Relaxed crystal structures

TlGeSe3 (R-3c), relaxed in r2SCAN:
{"group": "R-3c", "cell": {"a": 6.989, "c": 22.356}, "sites": [["Tl", "6b", 0, 0, 0], ["Ge", "6a", 0, 0, 0.25], ["Se", "18e", 0.3244, 0, 0.25]]}

TlGeSe3 (P-1), relaxed in r2SCAN:
{"group": "P-1", "cell": {"a": 7.66, "b": 6.648, "c": 6.836, "alpha": 75.8, "beta": 72.86, "gamma": 104.86}, "sites": [["Tl", "2i", 0.5822, 0.2655, 0.3089], ["Ge", "2i", 0.1836, 0.1233, 0.0438], ["Se", "2i", 0.5079, 0.2932, 0.8197], ["Se", "2i", 0.1252, 0.1772, 0.3918], ["Se", "2i", -0.0303, 0.2602, 0.8968]]}

TlGeSe3 (Cc), relaxed in r2SCAN:
{"group": "Cc", "cell": {"a": 7.634, "b": 12.831, "c": 13.502, "beta": 106.71}, "sites": [["Tl", "4a", 0.713, -0.0117, 0.275], ["Tl", "4a", 0.787, 0.2313, 0.4564], ["Ge", "4a", 0.2432, 0.1024, 0.1787], ["Ge", "4a", 0.3179, 0.0372, 0.4432], ["Se", "4a", 0.2797, 0.9474, 0.2823], ["Se", "4a", 0.2129, 0.2141, 0.4004], ["Se", "4a", 1.0083, 0.1902, 0.2351], ["Se", "4a", 0.616, 0.0438, 0.5402], ["Se", "4a", 0.4985, 0.2005, 0.1972], ["Se", "4a", 0.0869, 0.0474, 0.0066]]}

TlGeSe3 (P1), relaxed in r2SCAN:
{"group": "P1", "cell": {"a": 6.992, "b": 6.774, "c": 6.602, "alpha": 101.17, "beta": 95.6, "gamma": 102.96}, "sites": [["Tl", "1a", 0.579, 0.579, 0.579], ["Tl", "1a", 0.1228, 0.7423, 0.0219], ["Ge", "1a", -0.0257, 0.1476, 0.7282], ["Ge", "1a", 0.697, 0.0075, 0.172], ["Se", "1a", 0.4028, 0.0019, 0.3153], ["Se", "1a", 0.244, 0.3907, -0.0578], ["Se", "1a", -0.0612, 0.2757, 0.4163], ["Se", "1a", 0.0525, 0.8261, 0.6438], ["Se", "1a", 0.6602, 0.12, 0.8512], ["Se", "1a", 0.7489, 0.6718, 0.1143]]}

TlGeSe3 (Cc), relaxed in r2SCAN:
{"group": "Cc", "cell": {"a": 8.808, "b": 24.935, "c": 7.153, "beta": 128.25}, "sites": [["Tl", "4a", 0, 0.8753, 0], ["Tl", "4a", 0.5561, 0.886, 0.1443], ["Ge", "4a", 0.0862, 0.0171, 0.1976], ["Ge", "4a", 0.8714, 0.7347, 0.8021], ["Se", "4a", 0.8163, 0.9616, -0.0086], ["Se", "4a", 0.8043, 0.7934, 0.9949], ["Se", "4a", 0.364, 0.8558, 0.3944], ["Se", "4a", 0.0118, 0.8906, 0.6348], ["Se", "4a", 0.3079, 0.0029, 0.1136], ["Se", "4a", 0.1748, 0.7492, 0.8819]]}

TlGeSe3 (P31), relaxed in r2SCAN:
{"group": "P3_1", "cell": {"a": 10.411, "c": 9.62}, "sites": [["Tl", "3a", 0.3279, -0.0074, 0.622], ["Tl", "3a", 0.5223, 0.962, -0.0111], ["Ge", "3a", 0.3664, 0.2309, 0.988], ["Ge", "3a", 0.0898, 0.8089, -0.016], ["Se", "3a", 0.5421, 0.9268, 0.26], ["Se", "3a", 0.3776, 0.2289, 0.236], ["Se", "3a", 0.059, 0.8106, 0.2246], ["Se", "3a", 0.5605, 0.2151, 0.8823], ["Se", "3a", 0.1354, 0.043, 0.8915], ["Se", "3a", 0.26, 0.7427, 0.8991]]}

TlGeSe3 (P21/c), relaxed in r2SCAN:
{"group": "P2_1/c", "cell": {"a": 7.113, "b": 14.1, "c": 6.501, "beta": 108.93}, "sites": [["Tl", "4e", 0.5225, 0.8918, 0.7116], ["Ge", "4e", 0.1476, 0.818, 0.0254], ["Se", "4e", 1.0106, 0.8205, 0.634], ["Se", "4e", 0.9518, 0.9422, 1.1071], ["Se", "4e", 0.4809, 0.8411, 0.1713]]}

TlGeSe3 (Aea2), relaxed in r2SCAN:
{"group": "Aea2", "cell": {"a": 13.709, "b": 13.816, "c": 6.617}, "sites": [["Tl", "8b", 0.8978, 0.2203, 0.505], ["Ge", "8b", 0.8154, 0.0545, 0.9817], ["Se", "8b", 0.8282, 0.9901, 0.6459], ["Se", "8b", 0.9284, 0.9542, 0.1639], ["Se", "8b", 0.8419, 0.2171, 0.0075]]}

TlGeSe3 (Pbca), relaxed in r2SCAN:
{"group": "Pbca", "cell": {"a": 13.644, "b": 14.148, "c": 6.408}, "sites": [["Tl", "8c", 0.2594, 0.8948, 0.5193], ["Ge", "8c", 0.083, 0.8206, 0.9945], ["Se", "8c", 0.014, 0.818, 0.6481], ["Se", "8c", 0.9891, 0.948, 0.1453], ["Se", "8c", 0.2477, 0.8409, 0.0227]]}

TlGeSe3 (P1), relaxed in r2SCAN:
{"group": "P1", "cell": {"a": 13.669, "b": 6.889, "c": 6.684, "alpha": 102.57, "beta": 97.55, "gamma": 99.77}, "sites": [["Tl", "1a", 0.0965, 0.772, 0.052], ["Tl", "1a", 0.5216, 0.1809, 0.7905], ["Tl", "1a", 0.3305, 0.5999, 0.6296], ["Tl", "1a", 0.8075, 0.6486, 0.6239], ["Ge", "1a", 0.0178, 0.1783, 0.7682], ["Ge", "1a", 0.8749, 0.0383, 0.1997], ["Ge", "1a", 0.3844, 0.0288, 0.2139], ["Ge", "1a", 0.6005, 0.7658, 0.0607], ["Se", "1a", 0.2403, -0.0206, 0.3695], ["Se", "1a", 0.156, 0.4146, 0.9767], ["Se", "1a", -0.0134, 0.3029, 0.4616], ["Se", "1a", 0.0533, 0.8532, 0.6776], ["Se", "1a", 0.8594, 0.1641, 0.8915], ["Se", "1a", 0.9083, 0.7117, 0.1407], ["Se", "1a", 0.6627, 0.4689, 0.0559], ["Se", "1a", 0.4998, 0.3051, 0.4398], ["Se", "1a", 0.7174, 0.0321, 0.3174], ["Se", "1a", 0.3389, 0.0908, 0.8874], ["Se", "1a", 0.4418, 0.7132, 0.1771], ["Se", "1a", 0.5817, 0.8213, 0.7256]]}

TlGeSe3 (P21/c), relaxed in r2SCAN:
{"group": "P2_1/c", "cell": {"a": 7.196, "b": 15.931, "c": 11.776, "beta": 109.42}, "sites": [["Tl", "4e", 0.723, 0.94, 0.9855], ["Tl", "4e", 0.4659, 1.098, 0.3427], ["Ge", "4e", 0.2319, 0.8175, 1.0111], ["Ge", "4e", 0.2589, 0.8606, 0.3208], ["Se", "4e", 0.9508, 0.8035, 0.1981], ["Se", "4e", 0.444, 0.8893, 0.189], ["Se", "4e", 0.4695, 0.7461, -0.0561], ["Se", "4e", 0.1946, 0.9687, 0.4292], ["Se", "4e", 0.045, 0.911, 0.87], ["Se", "4e", 1.0682, 0.7093, 1.0835]]}

TlGeSe3 (Cc), relaxed in r2SCAN:
{"group": "Cc", "cell": {"a": 14.205, "b": 13.552, "c": 8.286, "beta": 129.21}, "sites": [["Tl", "4a", 0.9855, 0.8647, 0.2625], ["Tl", "4a", 0.6359, 0.9154, 0.2537], ["Ge", "4a", -0.0101, 0.8425, 0.8056], ["Ge", "4a", 0.3187, 0.8953, 0.1167], ["Se", "4a", 0.2755, 0.8319, 0.3355], ["Se", "4a", 0.1263, 0.9372, 0.7887], ["Se", "4a", 0.8846, 0.7364, 0.5084], ["Se", "4a", 0.447, 1.0282, 0.2497], ["Se", "4a", 0.8651, 0.9503, 0.81], ["Se", "4a", 0.1171, 0.7243, 0.0785]]}

TlGeSe3 (Cc), relaxed in r2SCAN:
{"group": "Cc", "cell": {"a": 7.727, "b": 12.845, "c": 12.762, "beta": 107.76}, "sites": [["Tl", "4a", 0, 0.0075, 0], ["Tl", "4a", 0.1627, 0.1962, 0.2427], ["Ge", "4a", 0.0601, 0.3132, 0.5326], ["Ge", "4a", 0.1631, 0.1964, 0.7971], ["Se", "4a", 0.0299, 0.4733, 0.4337], ["Se", "4a", 0.1391, 0.3662, 0.7188], ["Se", "4a", 0.2546, 0.2501, 0.9857], ["Se", "4a", 0.2644, 0.1949, 0.5038], ["Se", "4a", 0.4044, 0.4019, 0.249], ["Se", "4a", 0.4133, 0.107, 0.7572]]}

KGeSe3 (Cc), relaxed in r2SCAN:
{"group": "Cc", "cell": {"a": 7.945, "b": 12.779, "c": 12.991, "beta": 110.63}, "sites": [["K", "4a", 0, -0.0174, 0], ["K", "4a", 0.2125, 0.1879, 0.2681], ["Ge", "4a", 0.0884, 0.3245, 0.563], ["Ge", "4a", 0.1947, 0.1805, 0.8139], ["Se", "4a", 0.0616, 0.4837, 0.4618], ["Se", "4a", 0.1506, 0.3589, 0.7524], ["Se", "4a", 0.2788, 0.2295, 1.0044], ["Se", "4a", 0.3002, 0.2112, 0.5448], ["Se", "4a", 0.4535, 0.4285, 0.2513], ["Se", "4a", 0.4565, 0.1066, 0.7877]]}

KGeSe3 (Cc), relaxed in r2SCAN:
{"group": "Cc", "cell": {"a": 14.503, "b": 13.304, "c": 8.451, "beta": 130.13}, "sites": [["K", "4a", 0.9855, 0.8443, 0.2625], ["K", "4a", 0.6473, 0.9188, 0.2777], ["Ge", "4a", -0.0144, 0.8488, 0.8051], ["Ge", "4a", 0.3146, 0.8975, 0.1133], ["Se", "4a", 0.274, 0.8339, 0.3309], ["Se", "4a", 0.1221, 0.9386, 0.7872], ["Se", "4a", 0.8777, 0.7406, 0.5087], ["Se", "4a", 0.4418, 1.0313, 0.254], ["Se", "4a", 0.8638, 0.9569, 0.8083], ["Se", "4a", 0.1104, 0.7269, 0.0776]]}

TlGeSe3 (Cc), relaxed in r2SCAN+rVV10:
{"group": "Cc", "cell": {"a": 7.552, "b": 12.715, "c": 12.596, "beta": 108.98}, "sites": [["Tl", "4a", 0, 0.0025, 0], ["Tl", "4a", 0.1485, 0.1908, 0.2423], ["Ge", "4a", 0.0625, 0.3208, 0.5384], ["Ge", "4a", 0.1565, 0.1932, 0.7985], ["Se", "4a", 0.027, 0.4823, 0.438], ["Se", "4a", 0.1465, 0.3681, 0.7296], ["Se", "4a", 0.2497, 0.2437, 0.9915], ["Se", "4a", 0.2729, 0.2027, 0.5093], ["Se", "4a", 0.3868, 0.4024, 0.2431], ["Se", "4a", 0.4105, 0.103, 0.7585]]}
